Relaxed point defects in CuTlO4Y2 (P-3m1)

Each is one defect in a periodic cell, named by the atoms that it adds and removes. Nearby atoms may have rearranged, and its site needn't be the most stable one. Unless it was free, the lattice is the bulk crystal's, which may come from another functional.

Tl in place of one O atom (Cu9O35Tl10Y18, charge -2, atomic moments summing to 0.5 μB), loosely relaxed in r2SCAN:
72
Lattice="10.5089 0 0 5.2545 9.101 0 0 0 12.1122" pbc="T T T"
Cu 10.547 0.094 0.018
Cu 12.219 2.986 0.047
Cu 8.828 3.016 0.058
Cu 10.537 6.29 0.102
Cu 12.094 8.996 0.061
Cu 8.846 9.07 0.13
O 5.169 2.82 1.739
O 13.914 5.955 1.666
O 1.69 2.85 1.84
O 8.769 2.895 1.839
O 7.026 5.994 1.752
O 12.115 8.925 1.848
O 5.254 9.028 1.807
O 10.456 6.043 1.874
O 8.784 8.946 1.921
Y 5.21 4.937 2.603
Y 13.972 7.965 2.72
Y 6.962 1.892 2.778
Y 8.724 4.947 2.849
Y 12.208 4.928 2.782
Y 3.464 1.888 2.886
Y 6.971 7.963 2.854
Y 10.459 1.91 3.015
Y 10.484 7.96 3.083
O 6.9 3.945 3.705
O 8.663 0.826 3.814
O 3.507 4.012 3.76
O 5.158 6.873 3.76
O 1.714 0.834 3.931
O 10.478 3.982 3.868
O 12.328 6.905 3.907
O 5.251 0.96 3.965
O 8.654 6.916 3.967
Tl 13.925 5.983 5.733
Tl 5.215 2.999 5.841
Tl 7.452 0.166 6.025
Tl 2.393 2.444 6.026
Tl 6.923 6.112 6.023
Tl 5.418 8.782 6.021
Tl 8.097 3.307 6.056
Tl 10.578 5.523 6.18
Tl 9.123 8.743 6.16
Tl 10.411 2.289 7.229
O 5.307 5.212 8.217
O 10.484 8.285 8.239
O 3.525 2.118 8.342
O 12.195 5.197 8.315
O 7.1 8.286 8.321
O 14.027 8.33 8.302
O 7.054 2.148 8.384
O 8.847 5.257 8.426
Y 12.278 7.248 9.138
Y 3.522 4.213 9.183
Y 5.273 7.236 9.203
Y 5.283 1.184 9.299
Y 7.029 4.214 9.283
Y 8.781 7.248 9.356
Y 1.901 1.102 9.475
Y 8.646 1.09 9.543
Y 10.542 4.368 9.605
O 14.023 6.237 10.216
O 10.547 0.192 10.324
O 5.25 3.238 10.302
O 6.98 6.248 10.309
O 6.936 0.067 10.388
O 8.817 3.171 10.379
O 12.284 3.173 10.361
O 10.6 6.386 10.422
O 3.596 0.152 10.452
Cu 13.952 6.107 11.999
Cu 5.195 3.006 12.073
Cu 7.011 6.148 12.088

Tl in place of one Y atom (Cu9O36Tl10Y17, charge -2), loosely relaxed in r2SCAN:
72
Lattice="10.5089 0 0 5.2545 9.101 0 0 0 12.1122" pbc="T T T"
Cu 5.255 3.121 0.103
Cu 3.584 6.027 0.106
Cu 6.928 6.027 0.119
O 2.095 3.236 1.663
O 8.429 3.247 1.657
O 5.271 8.714 1.655
O 3.455 0.042 1.778
O 7.074 0.042 1.767
O 10.518 6.012 1.778
O 5.264 3.115 1.926
O 3.575 6.041 1.929
O 6.96 6.045 1.941
Tl 10.512 2.027 2.506
Y 10.519 8.102 2.649
Y 3.518 2.048 2.861
Y 7.017 2.049 2.851
Y 8.757 5.061 2.864
Y 12.286 5.062 2.863
Y 7.006 8.095 2.862
Y 14.038 8.095 2.852
Y 5.27 5.068 3.098
O 5.27 0.93 3.885
O 8.854 7.139 3.897
O 12.193 7.14 3.885
O 3.437 4.01 4.038
O 7.093 4.005 4.044
O 5.261 7.177 4.043
O 2.036 0.867 4.162
O 8.495 0.866 4.155
O 10.522 4.369 4.163
Tl 10.515 0.016 5.783
Tl 8.775 3.038 5.785
Tl 12.255 3.036 5.793
Tl 10.527 6.17 5.801
Tl 8.855 9.068 5.798
Tl 12.185 9.062 5.786
Tl 5.254 2.975 6.403
Tl 7.068 6.102 6.407
Tl 13.962 6.095 6.399
O 10.505 2.013 8.081
O 3.578 2.073 8.2
O 6.908 2.076 8.197
O 5.247 5.044 8.201
O 8.655 5.095 8.206
O 12.346 5.088 8.203
O 6.993 7.972 8.205
O 14.014 7.971 8.197
O 10.498 8.077 8.405
Y 1.739 1.001 9.083
Y 8.75 1.001 9.069
Y 10.498 4.027 9.084
Y 5.242 0.986 9.339
Y 12.239 7.072 9.34
Y 3.479 4.024 9.372
Y 7.011 4.026 9.375
Y 5.246 7.08 9.374
Y 8.76 7.073 9.354
O 10.496 0.06 10.196
O 8.81 2.981 10.2
O 12.189 2.986 10.207
O 3.402 0.045 10.296
O 7.09 0.043 10.284
O 10.504 5.949 10.297
O 5.246 3.042 10.402
O 3.51 6.047 10.403
O 6.98 6.047 10.415
Cu 1.892 3.112 12.001
Cu 8.613 3.115 11.995
Cu 5.255 8.925 11.992
Cu 3.403 0.056 12.092
Cu 7.108 0.057 12.08
Cu 10.511 5.957 12.093

Tl in place of one Y atom (Cu9O36Tl10Y17, charge -1, atomic moments summing to 0.9 μB), loosely relaxed in r2SCAN:
72
Lattice="10.5089 0 0 5.2545 9.101 0 0 0 12.1122" pbc="T T T"
Cu 5.257 3.107 0.085
Cu 3.569 6.029 0.085
Cu 6.943 6.029 0.09
O 1.919 3.132 1.711
O 8.614 3.135 1.708
O 5.269 8.93 1.706
O 3.456 0.04 1.77
O 7.071 0.04 1.761
O 10.519 6.009 1.772
O 5.264 3.106 1.901
O 3.57 6.041 1.902
O 6.96 6.043 1.905
Y 10.52 8.1 2.641
Tl 10.519 2.03 2.688
Y 3.526 2.041 2.849
Y 7.009 2.041 2.84
Y 8.755 5.068 2.849
Y 7.014 8.087 2.846
Y 14.027 8.088 2.838
Y 12.285 5.068 2.851
Y 5.269 5.066 3.086
O 5.269 0.933 3.877
O 8.843 7.13 3.878
O 12.198 7.134 3.874
O 3.433 4.006 3.987
O 7.096 4.002 3.99
O 5.262 7.181 3.987
O 1.979 0.896 4.124
O 8.552 0.895 4.113
O 10.52 4.304 4.128
Tl 1.772 3.047 5.843
Tl 8.75 3.046 5.829
Tl 10.517 6.155 5.809
Tl 5.263 9.087 5.826
Tl 8.835 9.065 5.802
Tl 12.198 9.065 5.788
Tl 5.255 2.983 6.414
Tl 7.05 6.092 6.421
Tl 13.971 6.091 6.415
O 10.504 2.016 8.085
O 3.572 2.073 8.193
O 6.918 2.077 8.192
O 5.246 5.047 8.204
O 8.661 5.089 8.198
O 12.342 5.086 8.197
O 6.99 7.982 8.198
O 14.019 7.981 8.194
O 10.5 8.081 8.364
Y 1.738 1.005 9.097
Y 8.75 1.004 9.087
Y 10.499 4.029 9.101
Y 5.244 0.987 9.329
Y 8.764 7.077 9.34
Y 12.236 7.077 9.332
Y 3.478 4.024 9.378
Y 7.014 4.026 9.38
Y 5.247 7.087 9.381
O 10.498 0.062 10.225
O 8.809 2.987 10.228
O 12.192 2.99 10.231
O 3.412 0.042 10.286
O 7.081 0.041 10.278
O 10.503 5.963 10.29
O 5.247 3.039 10.389
O 3.506 6.052 10.389
O 6.988 6.052 10.394
Cu 1.79 3.053 12.036
Cu 8.724 3.051 12.033
Cu 5.255 9.067 12.031
Cu 3.409 0.056 12.083
Cu 7.101 0.058 12.074
Cu 10.511 5.961 12.086

Tl in place of one Cu atom (Cu8O36Tl10Y18, charge +2), loosely relaxed in r2SCAN:
72
Lattice="10.5089 0 0 5.2545 9.101 0 0 0 12.1122" pbc="T T T"
Cu 5.274 3.019 0.046
Cu 12.227 2.993 0.016
Cu 8.754 3.053 0.005
Cu 7.037 5.94 0.061
Cu 3.478 5.971 0.065
O 3.474 0.052 1.738
O 7.08 0.051 1.733
O 10.521 0.087 1.821
O 8.83 3.023 1.816
O 12.213 3.014 1.824
O 10.527 6.008 1.794
O 5.273 3.07 1.851
O 3.535 6.044 1.865
O 7.003 6.04 1.86
Y 10.526 8.102 2.653
Y 7.015 2.047 2.849
Y 7.035 8.083 2.807
Y 14.02 8.079 2.822
Y 3.529 2.046 2.852
Y 8.761 5.077 2.884
Y 12.292 5.073 2.893
Y 5.272 5.066 3.008
Y 10.53 2.062 3.091
O 5.275 0.946 3.895
O 3.479 4.01 3.937
O 7.066 4.009 3.945
O 8.825 7.149 3.881
O 5.272 7.181 3.906
O 12.221 7.15 3.885
O 1.794 0.978 3.99
O 8.745 0.99 3.996
O 10.516 4.096 4.025
Tl 8.798 9.052 5.758
Tl 12.222 9.057 5.753
Tl 10.512 6.131 5.892
Tl 5.261 8.958 5.872
Tl 8.679 3.093 6.042
Tl 1.811 3.082 6.114
Tl 5.243 3.01 6.262
Tl 7.025 6.074 6.388
Tl 13.999 6.061 6.378
O 10.506 2.037 8.062
O 3.523 2.063 8.145
O 6.953 2.062 8.134
O 5.236 5.031 8.227
O 8.691 5.021 8.194
O 12.305 5.007 8.195
O 6.972 7.956 8.191
O 14.03 7.954 8.179
O 10.5 8.027 8.271
Y 1.764 0.955 9.016
Y 8.718 0.958 8.981
Y 5.243 0.954 9.233
Y 10.493 4.014 9.174
Y 6.988 3.998 9.349
Y 8.761 7.049 9.322
Y 12.234 7.047 9.309
Y 3.489 3.995 9.369
Y 5.24 7.029 9.379
O 3.425 0.03 10.247
O 7.076 0.03 10.241
O 10.491 0.043 10.208
O 1.691 2.92 10.32
O 8.779 2.931 10.305
O 10.502 5.964 10.309
O 5.246 2.967 10.354
O 3.481 6.017 10.376
O 7.001 6.012 10.373
Cu 3.446 0.085 12.048
Cu 7.103 0.083 12.042
Tl 10.417 1.086 12.046
Cu 10.509 5.922 12.11

Tl in place of one Cu atom (Cu8O36Tl10Y18, charge +1, atomic moments summing to 0.9 μB), loosely relaxed in r2SCAN:
72
Lattice="10.5089 0 0 5.2545 9.101 0 0 0 12.1122" pbc="T T T"
Cu 1.783 3.034 0.008
Cu 5.274 3.03 0.043
Cu 8.695 3.081 0.001
Cu 7.033 5.945 0.061
Cu 3.484 5.971 0.063
O 3.466 0.04 1.749
O 7.078 0.038 1.747
O 8.797 3.038 1.83
O 12.245 3.031 1.834
O 5.271 3.063 1.85
O 10.527 6.005 1.793
O 10.523 0.027 1.899
O 3.536 6.044 1.867
O 7 6.041 1.866
Y 10.524 8.091 2.665
Y 7.014 2.047 2.848
Y 7.023 8.077 2.827
Y 14.028 8.073 2.836
Y 3.527 2.047 2.856
Y 8.764 5.066 2.881
Y 12.289 5.063 2.892
Y 10.53 2.052 3.024
Y 5.268 5.051 3.013
O 5.272 0.94 3.89
O 3.48 4.014 3.945
O 7.061 4.012 3.95
O 8.834 7.133 3.907
O 12.209 7.134 3.908
O 1.794 0.99 4.003
O 8.743 0.999 4.004
O 10.516 4.084 4.025
O 5.27 7.137 3.954
Tl 8.802 9.064 5.774
Tl 12.219 9.066 5.768
Tl 10.512 6.126 5.873
Tl 5.259 8.969 5.886
Tl 8.691 3.083 6.033
Tl 1.801 3.075 6.102
Tl 5.245 3.013 6.283
Tl 7.035 6.072 6.364
Tl 13.988 6.064 6.357
O 10.505 2.04 8.06
O 3.539 2.06 8.135
O 6.94 2.058 8.126
O 5.238 5.017 8.191
O 8.7 5.032 8.191
O 12.299 5.02 8.192
O 6.992 7.963 8.164
O 14.011 7.961 8.155
O 10.499 8.036 8.27
Y 1.759 0.965 9.038
Y 8.721 0.966 9.014
Y 5.244 0.959 9.245
Y 10.494 4.009 9.187
Y 6.997 4.003 9.34
Y 8.759 7.049 9.311
Y 12.237 7.049 9.301
Y 3.484 4.001 9.356
Y 5.243 7.031 9.352
O 10.493 0.01 10.142
O 7.07 0.025 10.248
O 3.424 0.026 10.252
O 1.717 2.947 10.295
O 5.247 2.979 10.348
O 8.76 2.955 10.284
O 10.501 5.972 10.306
O 3.49 6.025 10.37
O 6.995 6.019 10.37
Tl 10.45 1.1 12.046
Cu 3.44 0.073 12.056
Cu 7.088 0.068 12.053
Cu 10.509 5.929 12.106
